Relaxed point defects in Ag2SrSiS4 (I-42m)

Each is one defect in a periodic cell, named by the atoms that it adds and removes. Nearby atoms may have rearranged, and its site needn't be the most stable one. Unless it was free, the lattice is the bulk crystal's, which may come from another functional.

One S vacancy (Ag12S23Si6Sr6, charge -2), loosely relaxed in r2SCAN+rVV10:
47
Lattice="-6.757 0 7.5477 -6.757 0 -7.5477 -3.3785 -10.1355 -3.7738" pbc="T T T"
Ag -9.018 -8.179 -8.815
Si -10.316 -10.12 -7.942
Sr -6.893 -0.129 -7.48
S -11.441 -8.865 -6.517
Ag -9.996 -6.843 -6.392
S -8.978 -4.572 -6.37
Ag -6.914 -10.047 -6.035
Ag -13.523 -10.127 -5.509
Ag -6.679 -3.337 -5.318
S -12.298 -5.523 -4.981
S -7.997 -7.96 -4.924
S -5.483 -5.504 -4.892
S -8.338 -1.491 -4.916
Sr -10.179 -10.066 -3.909
Sr -10.213 -3.474 -3.757
Si -13.475 -6.756 -3.705
Si -6.736 -6.779 -3.714
Sr -3.429 -3.312 -3.745
S -5.7 -1.184 -2.786
S -12.109 -7.933 -2.606
S -5.431 -7.984 -2.54
S -14.815 -5.638 -2.48
S -8.008 -5.511 -2.544
Ag -6.767 -10.12 -2.292
Ag -13.663 -3.407 -2.311
Ag -6.662 -3.392 -2.107
Ag -10.123 -6.67 -1.565
S -4.605 -4.68 -1.27
Ag -13.605 -9.757 -1.227
S -8.853 -8.877 -1.177
S -8.892 -2.103 -1.188
S -2.255 -2.064 -1.247
S -11.433 -4.496 -1.114
Si -3.483 -3.363 -0.068
Si -10.118 -10.097 0.008
Sr -6.667 -6.78 0
Sr -13.342 -6.622 0.074
Si -10.184 -3.237 0.07
S -4.783 -2.108 1.067
S -8.925 -4.498 1.248
S -11.292 -8.849 1.279
S -11.381 -1.95 1.271
Ag -9.996 -6.718 1.578
Ag -6.766 -3.327 2.275
S -8.042 -1.123 2.563
S -7.991 -8.043 2.701
S -5.551 -1.269 4.97

One S vacancy (Ag12S23Si6Sr6, charge -1, atomic moments summing to 0.5 μB), loosely relaxed in r2SCAN+rVV10:
47
Lattice="-6.757 0 7.5477 -6.757 0 -7.5477 -3.3785 -10.1355 -3.7738" pbc="T T T"
Ag -9.142 -8.035 -8.944
Si -10.176 -9.998 -7.867
S -11.424 -8.87 -6.461
Ag -9.92 -6.896 -6.374
S -8.991 -4.591 -6.295
Ag -13.54 -10.126 -5.443
Ag -6.791 -3.409 -5.242
S -8.138 -1.339 -4.982
S -7.94 -7.957 -4.907
S -12.319 -5.536 -4.869
S -5.453 -5.482 -4.906
Sr -10.164 -10.07 -3.875
Sr -10.189 -3.346 -3.779
Si -13.57 -6.779 -3.68
Si -6.689 -6.736 -3.689
Sr -3.409 -3.357 -3.75
S -5.504 -1.071 -2.815
S -12.291 -8.016 -2.507
S -5.386 -7.937 -2.508
S -7.97 -5.467 -2.546
S -14.937 -5.726 -2.429
Ag -6.764 -10.068 -2.255
Ag -13.639 -3.465 -2.295
Ag -6.638 -3.257 -2.146
Ag -13.806 -9.954 -1.978
Ag -3.425 -0.011 -1.64
Ag -10.102 -6.663 -1.537
S -8.905 -8.864 -1.219
S -4.64 -4.636 -1.23
S -11.426 -4.53 -1.185
S -2.174 -2.159 -1.2
S -8.881 -2.092 -1.218
Si -10.167 -10.11 -0.041
Sr -6.637 -6.713 0.023
Si -3.47 -3.386 -0.009
Si -10.153 -3.287 0.009
Sr -0.142 -0.086 -0.024
Sr -13.371 -6.633 0.09
S -4.719 -2.096 1.146
S -11.404 -8.863 1.173
S -8.914 -4.539 1.201
S -11.429 -2.043 1.189
Ag -10.045 -6.757 1.556
Ag -6.767 -3.361 2.336
S -8.056 -1.182 2.524
S -8.029 -8.028 2.63
S -5.567 -1.224 4.951

One Ag vacancy (Ag11S24Si6Sr6, charge -1), relaxed in r2SCAN+rVV10:
47
Lattice="-6.757 0 7.5477 -6.757 0 -7.5477 -3.3785 -10.1355 -3.7738" pbc="T T T"
S -8.947 -8.814 -8.796
Si -10.108 -10.089 -7.588
Sr -6.869 -6.776 -7.591
S -11.391 -8.878 -6.39
S -8.889 -4.614 -6.359
Ag -10.121 -6.756 -5.811
Ag -6.747 -3.382 -5.295
S -5.538 -5.556 -5.026
S -12.265 -5.504 -4.974
S -7.994 -1.235 -4.971
S -8.015 -8.029 -4.945
Sr -10.153 -10.132 -3.787
Sr -3.396 -10.065 -3.76
Si -6.736 -6.792 -3.765
Si -13.523 -6.734 -3.766
Sr -3.376 -3.461 -3.763
Sr -10.118 -3.372 -3.791
S -12.24 -7.976 -2.602
S -5.444 -7.944 -2.557
S -14.819 -5.556 -2.584
S -8.019 -5.522 -2.624
S -5.511 -1.21 -2.596
Ag -6.718 -10.094 -2.259
Ag -13.516 -3.424 -2.283
Ag -13.605 -10.074 -2.086
Ag -6.65 -3.426 -2.14
Ag -3.367 -0.029 -1.557
Ag -10.103 -6.761 -1.539
Ag -10.1 -0.002 -1.503
S -8.885 -8.924 -1.198
S -4.581 -4.702 -1.222
S -11.379 -4.624 -1.192
S -8.87 -2.155 -1.216
S -2.133 -2.169 -1.206
Sr -6.656 -6.742 -0.041
Si -10.122 -3.387 -0.005
Si -3.406 -3.419 -0.037
S -11.414 -8.881 1.168
S -8.843 -4.616 1.173
S -11.377 -2.161 1.185
S -4.621 -2.125 1.166
Ag -10.111 -6.754 1.557
Ag -6.737 -3.338 2.208
S -7.979 -7.994 2.552
S -8.05 -1.224 2.588
Si -6.774 -0.002 3.777
S -5.532 -1.235 4.99

One Sr vacancy (Ag12S24Si6Sr5, charge -2), loosely relaxed in r2SCAN+rVV10:
47
Lattice="-6.757 0 7.5477 -6.757 0 -7.5477 -3.3785 -10.1355 -3.7738" pbc="T T T"
S -8.872 -8.86 -8.639
Si -10.132 -10.131 -7.508
S -8.901 -4.607 -6.377
S -11.451 -8.929 -6.327
Ag -10.123 -6.796 -6.057
Ag -6.741 -3.348 -5.396
Ag -6.495 -10.035 -5.215
S -12.232 -5.464 -4.983
S -5.54 -5.527 -4.984
S -8.015 -8.003 -4.949
S -8.012 -1.31 -4.824
Sr -10.142 -10.131 -3.782
Si -13.488 -6.727 -3.815
Si -6.799 -6.731 -3.752
Sr -10.15 -3.323 -3.785
S -12.246 -7.962 -2.61
S -14.744 -5.5 -2.601
S -8.075 -5.449 -2.622
S -5.562 -7.925 -2.535
S -5.455 -1.169 -2.513
Ag -13.672 -10.054 -2.315
Ag -6.713 -3.336 -2.278
Ag -13.489 -3.325 -2.108
Ag -3.343 -6.805 -1.646
Ag -10.104 -6.784 -1.48
Ag -10.323 -0.082 -1.426
S -8.831 -8.95 -1.273
S -2.182 -2.201 -1.269
S -4.667 -4.689 -1.197
S -11.383 -4.627 -1.161
S -8.899 -2.155 -1.173
Si -10.129 -10.131 -0.055
Si -3.41 -3.401 -0.051
Sr -13.524 -6.779 -0.014
Sr -6.772 -6.783 -0.003
Si -10.122 -3.398 0.046
S -11.409 -8.825 1.017
S -4.639 -2.134 1.135
S -8.855 -4.665 1.195
S -11.361 -2.178 1.232
Ag -3.105 -0.107 1.402
Ag -10.131 -6.814 1.673
Ag -6.766 -3.328 2.284
S -8.061 -1.203 2.535
S -7.974 -7.961 2.561
Sr -10.141 -3.386 3.759
S -5.493 -1.267 4.847

One Si vacancy (Ag12S24Si5Sr6, charge -4), relaxed in r2SCAN+rVV10:
47
Lattice="-6.757 0 7.5477 -6.757 0 -7.5477 -3.3785 -10.1355 -3.7738" pbc="T T T"
S -8.678 -8.824 -8.666
Sr -6.761 -0.027 -7.028
S -11.583 -8.826 -6.513
S -8.967 -4.741 -6.275
Ag -10.169 -6.924 -6.061
Ag -13.457 -9.973 -5.324
Ag -6.758 -3.29 -5.254
S -7.965 -8.025 -4.99
S -5.553 -5.505 -4.999
S -12.335 -5.415 -5.041
S -8.204 -1.383 -4.856
Sr -10.139 -3.27 -3.868
Si -6.766 -6.762 -3.783
Si -13.5 -6.665 -3.788
Sr -3.398 -3.293 -3.684
S -12.107 -7.881 -2.738
S -5.305 -1.381 -2.685
S -5.569 -8.014 -2.567
S -7.991 -5.496 -2.585
S -14.694 -5.416 -2.557
Ag -13.401 -3.299 -2.264
Ag -6.77 -3.286 -2.312
Ag -13.498 -9.99 -2.159
Ag -10.063 -6.729 -1.553
Ag -3.401 -0.166 -1.571
Ag -3.363 -6.931 -1.463
S -8.886 -8.92 -1.238
S -4.56 -4.765 -1.242
S -11.386 -4.614 -1.174
S -8.959 -2.131 -1.244
S -2.007 -2.259 -1.054
Sr -6.751 -0.019 -0.549
Sr -13.577 -6.868 -0.082
Si -10.15 -10.087 0.004
Si -3.382 -3.499 0.003
Si -10.142 -3.364 0.004
Sr -6.703 -6.871 0.054
S -4.768 -2.228 1.023
S -11.43 -8.893 1.199
S -8.888 -4.602 1.177
S -11.34 -2.138 1.235
Ag -10.192 -6.733 1.617
Ag -3.337 -0.162 1.595
Ag -6.848 -3.302 2.249
S -8.04 -1.172 2.582
S -8.122 -7.894 2.692
S -5.5 -1.125 5.015

One Si vacancy (Ag12S24Si5Sr6, charge -3, atomic moments summing to 0.8 μB), relaxed in r2SCAN+rVV10:
47
Lattice="-6.757 0 7.5477 -6.757 0 -7.5477 -3.3785 -10.1355 -3.7738" pbc="T T T"
S -8.691 -8.813 -8.708
Sr -6.751 -0.014 -7.091
S -11.534 -8.842 -6.518
S -8.943 -4.715 -6.272
Ag -10.212 -6.87 -6.074
Ag -13.444 -9.987 -5.346
Ag -6.801 -3.313 -5.238
S -7.995 -8.013 -5.002
S -12.307 -5.46 -5.044
S -5.561 -5.506 -5.019
S -8.166 -1.351 -4.85
Si -6.771 -6.759 -3.793
Si -13.499 -6.702 -3.789
Sr -10.129 -3.243 -3.839
Sr -3.419 -3.294 -3.685
S -12.12 -7.905 -2.707
S -5.552 -8.019 -2.594
S -7.982 -5.493 -2.579
S -14.7 -5.423 -2.588
S -5.315 -1.379 -2.628
Ag -13.424 -3.312 -2.301
Ag -6.777 -3.293 -2.316
Ag -13.498 -10.02 -2.168
Ag -3.392 -0.13 -1.556
Ag -10.079 -6.726 -1.53
Ag -3.369 -6.911 -1.429
S -8.892 -8.92 -1.244
S -4.568 -4.769 -1.208
S -11.374 -4.602 -1.186
S -8.94 -2.114 -1.219
S -2.022 -2.247 -1.086
Sr -6.747 -0.025 -0.483
Sr -13.575 -6.869 -0.096
Si -10.152 -10.097 0
Sr -6.721 -6.899 0.037
Si -3.378 -3.475 0.005
Si -10.144 -3.353 0.011
S -4.741 -2.227 1.073
S -11.43 -8.893 1.196
S -8.896 -4.591 1.197
S -11.368 -2.134 1.238
Ag -10.184 -6.735 1.591
Ag -3.333 -0.14 1.603
Ag -6.827 -3.335 2.268
S -8.028 -1.189 2.567
S -8.103 -7.914 2.657
S -5.507 -1.137 5.02

One interstitial S atom (Ag12S25Si6Sr6, charge -2), relaxed in r2SCAN+rVV10:
49
Lattice="-6.757 0 7.5477 -6.757 0 -7.5477 -3.3785 -10.1355 -3.7738" pbc="T T T"
S -8.877 -8.807 -8.861
Si -10.133 -10.046 -7.679
Sr -6.776 -6.736 -7.566
S -11.373 -8.822 -6.481
S -8.852 -4.56 -6.393
Ag -10.091 -6.708 -6.024
Ag -6.604 -3.242 -5.538
Ag -13.641 -9.793 -5.392
S -7.945 -1.142 -5.163
S -8.086 -8.072 -4.993
S -12.238 -5.544 -4.963
S -5.686 -5.504 -5.012
Sr -10.271 -3.419 -3.921
Si -6.915 -6.733 -3.826
Sr -3.5 -3.311 -3.759
Si -13.527 -6.712 -3.737
S -8.217 -5.477 -2.756
S -5.505 -1.209 -2.767
S -12.283 -7.988 -2.6
Ag -7.042 -3.205 -2.644
S -5.668 -7.837 -2.507
S -14.69 -5.433 -2.509
Ag -13.522 -10.109 -2.383
Ag -6.762 -10.051 -2.288
Ag -13.265 -3.401 -2.083
S -9.308 -1.834 -1.745
Ag -10.137 -6.811 -1.513
Ag -3.406 -6.716 -1.519
Ag -3.5 -0.101 -1.474
S -9.089 -9.025 -1.354
S -4.597 -4.583 -1.26
S -11.157 -4.598 -1.159
S -2.091 -2.158 -1.238
Sr -6.978 -0.397 -0.165
Si -9.674 -3.345 -0.06
S -7.436 -3.343 -0.083
Sr -6.998 -6.262 0.029
Si -3.368 -3.353 -0.042
S -11.227 -2.134 1.005
S -11.598 -8.985 1.124
S -4.584 -2.08 1.154
Ag -10.459 -6.931 1.43
S -9.284 -4.861 1.596
Ag -6.886 -3.492 2.467
S -8.127 -7.825 2.614
S -8.185 -1.335 2.612
Sr -10.095 -10.094 3.675
Si -6.928 -0.056 3.701
S -5.621 -1.163 4.908

One interstitial Ag atom (Ag13S24Si6Sr6, charge +1), loosely relaxed in r2SCAN+rVV10:
49
Lattice="-6.757 0 7.5477 -6.757 0 -7.5477 -3.3785 -10.1355 -3.7738" pbc="T T T"
S -8.902 -8.896 -8.76
Si -10.144 -10.127 -7.559
S -11.433 -8.893 -6.379
S -8.832 -4.605 -6.394
Ag -10.086 -6.764 -5.952
Ag -6.727 -3.357 -5.367
S -8.007 -8.014 -4.988
S -12.212 -5.528 -4.969
S -5.494 -5.526 -4.993
S -8.047 -1.231 -4.973
Sr -3.41 -10.121 -3.774
Si -13.461 -6.764 -3.758
Si -6.749 -6.754 -3.807
Sr -10.113 -3.522 -3.78
Ag -10.111 -0.038 -3.766
Ag -6.827 -10.08 -2.769
S -12.199 -7.99 -2.56
S -5.499 -7.979 -2.593
S -14.737 -5.523 -2.605
S -8.017 -5.517 -2.618
S -5.529 -1.224 -2.583
Ag -6.726 -3.398 -2.255
Ag -13.465 -3.38 -2.185
Ag -3.359 -0.013 -1.889
Ag -13.487 -10.108 -1.848
Ag -3.336 -6.728 -1.56
Ag -10.101 -6.752 -1.545
S -2.085 -2.137 -1.252
S -8.829 -8.909 -1.207
S -4.612 -4.613 -1.208
S -8.874 -2.15 -1.18
S -11.385 -4.624 -1.149
Ag -10.173 -0.048 -0.988
Si -10.109 -10.132 -0.007
Sr -13.495 -6.719 -0.011
Sr -6.733 -6.622 -0.008
Si -10.127 -3.378 0.026
Si -3.326 -3.375 -0.04
Sr -6.783 -0.01 -0.013
S -4.597 -2.143 1.146
S -11.351 -8.878 1.169
S -8.847 -4.597 1.213
S -11.378 -2.119 1.21
Ag -10.085 -6.744 1.599
Ag -6.69 -3.384 2.234
S -7.959 -8.01 2.602
S -7.969 -1.256 2.589
Sr -10.114 -3.412 3.769
S -5.445 -1.213 4.968

One interstitial Sr atom (Ag12S24Si6Sr7, charge +2), loosely relaxed in r2SCAN+rVV10:
49
Lattice="-6.757 0 7.5477 -6.757 0 -7.5477 -3.3785 -10.1355 -3.7738" pbc="T T T"
S -8.924 -8.816 -8.744
Si -10.179 -10.09 -7.58
Sr -6.816 -7.059 -7.523
Sr -6.776 -3.313 -7.497
S -11.509 -8.897 -6.434
S -9.052 -4.58 -6.314
Ag -10.264 -6.77 -5.915
Ag -13.646 -9.997 -5.299
Ag -6.825 -10.035 -5.253
S -5.723 -5.371 -5.122
S -7.926 -1.22 -5.142
S -8.126 -7.952 -4.914
S -12.269 -5.381 -4.893
Ag -6.376 -3.115 -4.249
Sr -3.443 -9.657 -3.758
Si -6.872 -6.626 -3.803
Sr -9.967 -3.23 -3.77
Sr -10.161 -10.024 -3.724
Si -13.483 -6.637 -3.683
S -12.213 -7.929 -2.576
S -5.536 -7.786 -2.618
S -8.114 -5.427 -2.59
S -5.557 -1.198 -2.612
S -14.654 -5.378 -2.38
Ag -13.5 -10.028 -2.173
Ag -6.709 -9.971 -2.129
Ag -10.109 -6.783 -1.53
Ag -3.38 -6.658 -1.478
Ag -6.868 -3.392 -1.462
S -11.251 -4.529 -1.22
S -4.685 -4.539 -1.211
S -2.26 -2.046 -1.195
S -8.881 -1.967 -1.136
S -8.845 -8.908 -1.047
Sr -6.794 -6.725 0.013
Si -10.049 -3.299 0.036
Si -3.495 -3.29 0.032
Si -10.164 -10.113 0.098
S -11.445 -8.815 1.215
S -8.848 -4.596 1.217
S -11.264 -2.094 1.313
S -4.661 -2.009 1.256
Ag -6.791 -3.245 1.543
Ag -10.251 -6.653 1.608
S -8.044 -7.807 2.668
S -8.036 -1.184 2.668
Sr -9.95 -3.357 3.832
Ag -6.391 -3.465 4.369
S -5.647 -1.225 5.201

One interstitial Si atom (Ag12S24Si7Sr6, charge +2), loosely relaxed in r2SCAN+rVV10:
49
Lattice="-6.757 0 7.5477 -6.757 0 -7.5477 -3.3785 -10.1355 -3.7738" pbc="T T T"
S -8.814 -8.887 -8.811
S -11.312 -8.932 -6.474
S -8.771 -4.571 -6.353
Ag -10.055 -6.642 -5.673
Ag -6.631 -3.486 -5.467
Ag -6.732 -10.134 -5.38
S -12.256 -5.574 -5.043
S -5.454 -5.635 -4.96
S -8.078 -8.054 -4.926
S -7.913 -1.242 -4.887
Sr -3.467 -10.094 -3.841
Si -13.484 -6.842 -3.836
Si -6.783 -6.782 -3.785
Si -9.501 -0.04 -3.766
Si -6.519 -0.018 -3.784
Sr -10.231 -3.552 -3.746
S -14.792 -5.621 -2.693
S -8.05 -5.497 -2.651
S -12.21 -8.027 -2.64
S -5.522 -7.995 -2.552
S -5.437 -1.28 -2.52
Ag -7.003 -9.984 -2.405
Ag -6.656 -3.454 -2.297
Ag -13.627 -3.483 -2.225
Ag -10.194 -6.713 -1.554
Ag -3.343 -6.745 -1.479
Ag -10.386 -0.262 -1.351
S -9.021 -8.864 -1.191
S -8.879 -2.219 -1.19
S -2.114 -2.135 -1.195
S -11.471 -4.627 -1.148
S -4.597 -4.636 -1.118
Sr -6.845 -6.566 -0.058
Sr -13.496 -6.767 -0.024
Si -10.188 -3.404 0.019
Si -3.319 -3.363 0.034
Sr -6.85 -0.093 0.04
S -11.456 -8.895 1.163
S -8.917 -4.612 1.217
S -11.447 -2.103 1.16
S -4.575 -2.145 1.252
Ag -10.066 -6.818 1.566
Ag -10.087 -0.012 1.633
Ag -6.75 -3.411 2.221
S -7.929 -8.091 2.469
S -8.066 -1.302 2.574
Sr -10.114 -3.435 3.789
Si -6.851 -0.03 3.762
S -5.652 -1.336 4.94

One interstitial Si atom (Ag12S24Si7Sr6, charge +1, atomic moments summing to 0.5 μB), loosely relaxed in r2SCAN+rVV10:
49
Lattice="-6.757 0 7.5477 -6.757 0 -7.5477 -3.3785 -10.1355 -3.7738" pbc="T T T"
S -8.771 -8.848 -8.782
Si -12.834 -10.124 -7.515
S -11.202 -8.973 -6.356
S -8.799 -4.544 -6.309
Ag -10.097 -6.638 -5.799
Ag -6.685 -3.406 -5.342
S -12.289 -5.573 -5.057
S -8.064 -8.007 -4.966
S -5.479 -5.563 -5.025
S -7.853 -1.154 -4.962
Si -13.501 -6.856 -3.859
Sr -3.445 -10.074 -3.848
Si -6.759 -6.746 -3.838
Si -6.474 -0.006 -3.777
Sr -3.367 -3.46 -3.75
Sr -10.177 -3.417 -3.705
S -12.217 -8.013 -2.654
S -5.455 -7.973 -2.685
S -14.823 -5.645 -2.705
S -8.016 -5.516 -2.632
S -5.385 -1.316 -2.566
Ag -7.032 -9.896 -2.344
Ag -13.639 -3.524 -2.25
Ag -6.687 -3.433 -2.225
Ag -10.174 -6.671 -1.585
Ag -3.394 -6.756 -1.483
Ag -3.379 0 -1.539
Ag -10.391 -0.35 -1.393
S -9.125 -8.881 -1.235
S -11.453 -4.602 -1.168
S -2.123 -2.148 -1.178
S -4.617 -4.628 -1.082
S -8.819 -2.266 -1.089
Sr -6.806 -6.746 -0.09
Sr -13.498 -6.739 -0.047
Sr -6.829 -0.131 0.044
Si -10.159 -3.45 0.067
Si -3.336 -3.348 0.06
S -11.516 -8.899 1.142
S -11.425 -2.133 1.178
S -8.92 -4.692 1.254
S -4.568 -2.1 1.276
Ag -10.073 -6.885 1.542
Ag -10.097 -0.008 1.57
Ag -6.732 -3.401 2.207
S -7.922 -8.148 2.461
S -8.109 -1.338 2.578
Si -6.909 -0.048 3.757
S -5.731 -1.334 4.972

S in place of one Sr atom (Ag12S25Si6Sr5, charge -2), loosely relaxed in r2SCAN+rVV10:
48
Lattice="-6.757 0 7.5477 -6.757 0 -7.5477 -3.3785 -10.1355 -3.7738" pbc="T T T"
S -8.831 -8.884 -8.581
Sr -6.815 -6.728 -7.581
S -8.895 -4.642 -6.258
S -11.375 -8.953 -6.244
Ag -10.261 -6.76 -5.981
Ag -6.574 -9.653 -5.303
Ag -6.733 -3.349 -5.324
S -5.516 -5.531 -4.957
S -12.286 -5.442 -4.963
S -8.112 -7.824 -4.854
S -7.964 -1.36 -4.562
Sr -10.097 -10.127 -3.761
Si -13.518 -6.774 -3.841
Si -6.789 -6.66 -3.667
Sr -10.125 -3.31 -3.733
Si -6.65 -0.01 -3.609
S -14.815 -5.56 -2.674
S -12.252 -7.965 -2.642
S -8.022 -5.347 -2.529
S -5.59 -7.865 -2.433
S -5.269 -1.15 -2.425
Ag -13.679 -10.057 -2.272
Ag -13.34 -3.474 -2.331
Ag -6.686 -3.222 -2.167
Ag -10.053 -6.852 -1.593
Ag -3.355 -6.86 -1.603
Ag -10.383 -0.136 -1.487
S -2.113 -2.545 -1.365
S -8.751 -9.004 -1.338
S -11.352 -4.666 -1.182
S -4.64 -4.718 -1.168
S -8.898 -2.12 -1.136
S -1.395 -0.851 -0.498
Si -10.129 -10.106 -0.143
Sr -6.788 -6.716 0.008
Si -10.141 -3.39 0.026
Si -3.423 -3.515 0.052
S -11.41 -8.66 0.74
S -8.868 -4.632 1.197
S -11.412 -2.172 1.173
S -4.576 -2.161 1.166
Ag -2.96 -0.158 1.489
Ag -10.07 -6.794 1.583
Ag -6.767 -3.293 2.188
S -7.956 -8.003 2.483
S -8.083 -1.202 2.503
Sr -10.23 -3.422 3.663
S -5.528 -1.279 4.768

S in place of one Sr atom (Ag12S25Si6Sr5, charge -4), loosely relaxed in r2SCAN+rVV10:
48
Lattice="-6.757 0 7.5477 -6.757 0 -7.5477 -3.3785 -10.1355 -3.7738" pbc="T T T"
S -8.874 -8.876 -8.405
Sr -6.801 -6.794 -7.576
S -6.59 -0.514 -7.36
Si -10.202 -10.113 -7.296
S -8.817 -4.512 -6.456
S -11.481 -8.782 -6.229
Ag -6.973 -2.729 -6.108
Ag -10.015 -6.722 -5.918
S -5.586 -5.576 -5.081
S -7.945 -8.071 -4.987
S -12.229 -5.403 -4.952
Ag -5.226 -9.981 -4.823
S -8.215 -1.31 -4.38
Sr -10.16 -10.018 -3.854
Si -6.801 -6.751 -3.823
Si -13.501 -6.729 -3.844
Sr -10.198 -3.387 -3.793
S -12.3 -8.007 -2.67
S -8.06 -5.415 -2.69
S -5.558 -7.897 -2.547
S -14.681 -5.568 -2.534
S -5.535 -1.194 -2.38
Ag -6.879 -3.27 -2.155
Ag -13.838 -10.131 -2.1
S -2.391 -2.367 -1.685
Ag -3.304 -6.873 -1.639
Ag -10.24 -6.659 -1.649
S -8.815 -8.776 -1.487
Ag -13.315 -2.628 -1.358
S -4.724 -4.805 -1.118
S -11.518 -4.503 -1.131
S -9.153 -2.022 -1.107
Ag -11.125 -0.3 -1.025
Si -10.079 -10.083 -0.385
Si -3.402 -3.413 -0.18
Sr -6.747 -6.811 -0.05
Si -10.144 -3.419 0.125
S -11.423 -8.798 0.65
S -8.782 -4.809 0.994
S -4.532 -2.091 1.021
Ag -2.924 -0.152 1.485
Ag -10.205 -6.893 1.698
S -11.143 -2.482 1.707
Ag -6.777 -3.316 1.979
S -8.023 -1.173 2.276
S -7.942 -7.884 2.421
Sr -10.123 -4.083 3.781
S -5.385 -1.25 4.341

Ag in place of one S atom (Ag13S23Si6Sr6, charge +1), relaxed in r2SCAN+rVV10:
48
Lattice="-6.757 0 7.5477 -6.757 0 -7.5477 -3.3785 -10.1355 -3.7738" pbc="T T T"
Ag -8.38 -8.736 -9.03
Si -10.028 -9.984 -7.759
Sr -6.665 -6.393 -7.385
S -11.326 -8.833 -6.456
S -8.92 -4.587 -6.311
Ag -10.08 -6.756 -6.042
Ag -13.428 -10.075 -5.474
Ag -6.753 -10.12 -5.399
Ag -6.799 -3.364 -5.234
S -7.92 -7.93 -4.971
S -7.983 -1.181 -5.017
S -5.414 -5.443 -4.87
S -12.272 -5.661 -4.798
Sr -10.107 -3.31 -3.785
Sr -3.398 -3.312 -3.79
Si -13.667 -6.81 -3.679
Si -6.698 -6.707 -3.731
S -5.431 -1.147 -2.748
S -5.441 -8.002 -2.579
S -14.907 -5.518 -2.52
S -7.951 -5.474 -2.547
Ag -6.76 -10.115 -2.201
S -12.68 -8.062 -2.248
Ag -13.505 -3.342 -2.22
Ag -6.726 -3.25 -2.201
Ag -3.477 -6.67 -1.795
Ag -10.089 -6.701 -1.514
S -8.946 -8.859 -1.326
S -11.375 -4.615 -1.274
S -2.135 -2.163 -1.224
S -8.873 -2.106 -1.216
S -4.726 -4.548 -1.118
Si -10.125 -10.124 -0.082
Sr -6.638 -0.055 -0.128
Sr -6.732 -6.75 0.039
Si -10.128 -3.388 -0.04
Si -3.4 -3.353 0.01
S -11.421 -8.911 1.086
S -11.474 -2.169 1.076
S -8.892 -4.607 1.179
S -4.635 -2.112 1.203
Ag -9.868 -0.33 1.316
Ag -10.143 -6.782 1.549
Ag -6.654 -3.518 2.275
S -7.901 -1.357 2.525
S -8.082 -8.052 2.612
S -5.457 -1.185 4.891
Sr -6.853 -0.093 7.409

Ag in place of one S atom (Ag13S23Si6Sr6, charge -1), loosely relaxed in r2SCAN+rVV10:
48
Lattice="-6.757 0 7.5477 -6.757 0 -7.5477 -3.3785 -10.1355 -3.7738" pbc="T T T"
Ag -8.761 -8.605 -8.79
Sr -6.724 -6.436 -7.464
Ag -9.731 -7.15 -6.587
S -11.433 -9.065 -6.438
S -9.032 -4.61 -6.228
Ag -13.521 -10.064 -5.371
Ag -6.782 -3.523 -5.233
S -8.202 -1.52 -4.952
S -7.937 -8.014 -4.909
S -12.115 -5.742 -4.946
S -5.421 -5.54 -4.856
Si -6.825 -0.127 -4.042
Si -6.68 -6.812 -3.683
Si -13.54 -6.732 -3.741
Sr -10.217 -3.429 -3.738
Sr -3.433 -3.303 -3.74
S -5.527 -1.262 -2.695
S -5.359 -8.019 -2.523
S -7.953 -5.596 -2.492
S -12.479 -7.963 -2.352
Ag -13.418 -3.239 -2.341
Ag -6.746 -10.097 -2.186
Ag -6.887 -3.337 -2.201
Ag -3.191 -6.312 -1.591
Ag -3.447 -0.067 -1.613
Ag -10.173 -6.732 -1.502
S -8.926 -8.862 -1.247
S -8.932 -2.11 -1.171
S -11.388 -4.593 -1.15
S -4.786 -4.485 -1.11
S -2.164 -2.172 -1.149
Sr -6.732 -0.017 -0.109
Si -10.17 -10.1 -0.045
Sr -6.542 -6.856 0.045
Si -10.134 -3.353 0.049
Sr -0.138 -0.12 0.039
Si -3.454 -3.348 0.09
S -11.451 -8.903 1.146
S -11.45 -2.113 1.189
S -4.728 -2.086 1.236
S -8.903 -4.58 1.25
Ag -10.082 -0.077 1.542
Ag -10.084 -6.805 1.553
Ag -6.673 -3.576 2.175
S -7.964 -1.274 2.533
S -8.087 -7.998 2.706
S -7.967 -5.25 4.792
S -5.493 -1.127 4.965

Ag in place of one S atom (Ag13S23Si6Sr6, charge -3), loosely relaxed in r2SCAN+rVV10:
48
Lattice="-6.757 0 7.5477 -6.757 0 -7.5477 -3.3785 -10.1355 -3.7738" pbc="T T T"
Ag -8.77 -8.762 -8.611
Sr -6.845 -0.111 -7.381
Ag -7.106 -9.766 -6.558
Ag -9.782 -7.124 -6.568
S -11.623 -9.078 -6.357
S -8.958 -4.481 -6.371
Ag -6.694 -3.43 -5.427
S -12.08 -5.625 -5.151
S -5.539 -5.619 -5.025
S -8.081 -8.101 -4.89
S -8.354 -1.564 -4.883
Si -7.037 -0.128 -3.972
Sr -10.157 -10.115 -3.851
Si -6.743 -6.873 -3.822
Si -13.322 -6.732 -3.826
Sr -10.264 -3.51 -3.783
Sr -3.487 -2.902 -3.757
S -5.394 -8.033 -2.674
S -11.99 -7.904 -2.674
S -14.53 -5.362 -2.731
S -7.961 -5.64 -2.558
S -5.808 -1.303 -2.569
Ag -6.932 -3.458 -2.35
Ag -6.747 -10.112 -2.045
Ag -13.211 -9.943 -1.62
Ag -3.106 -6.412 -1.606
Ag -10.053 -6.686 -1.436
S -4.599 -4.418 -1.36
Ag -10.203 -0.037 -1.418
S -2.229 -1.881 -1.211
S -8.773 -8.845 -1.105
S -11.4 -4.591 -1.13
S -8.91 -2.204 -1.076
Sr -6.358 -6.842 -0.105
Sr -13.423 -6.646 -0.087
Si -3.393 -3.245 -0.054
Si -9.986 -10.13 0.062
Si -10.215 -3.341 0.106
S -4.759 -2.09 1.091
S -11.468 -2.024 1.207
S -11.181 -8.956 1.344
S -9.024 -4.508 1.427
Ag -9.934 -6.798 1.568
Ag -6.71 -3.555 2.045
S -7.781 -1.243 2.558
S -7.994 -8.01 2.821
S -5.368 -1.296 4.968
Ag -6.982 -3.13 5.307
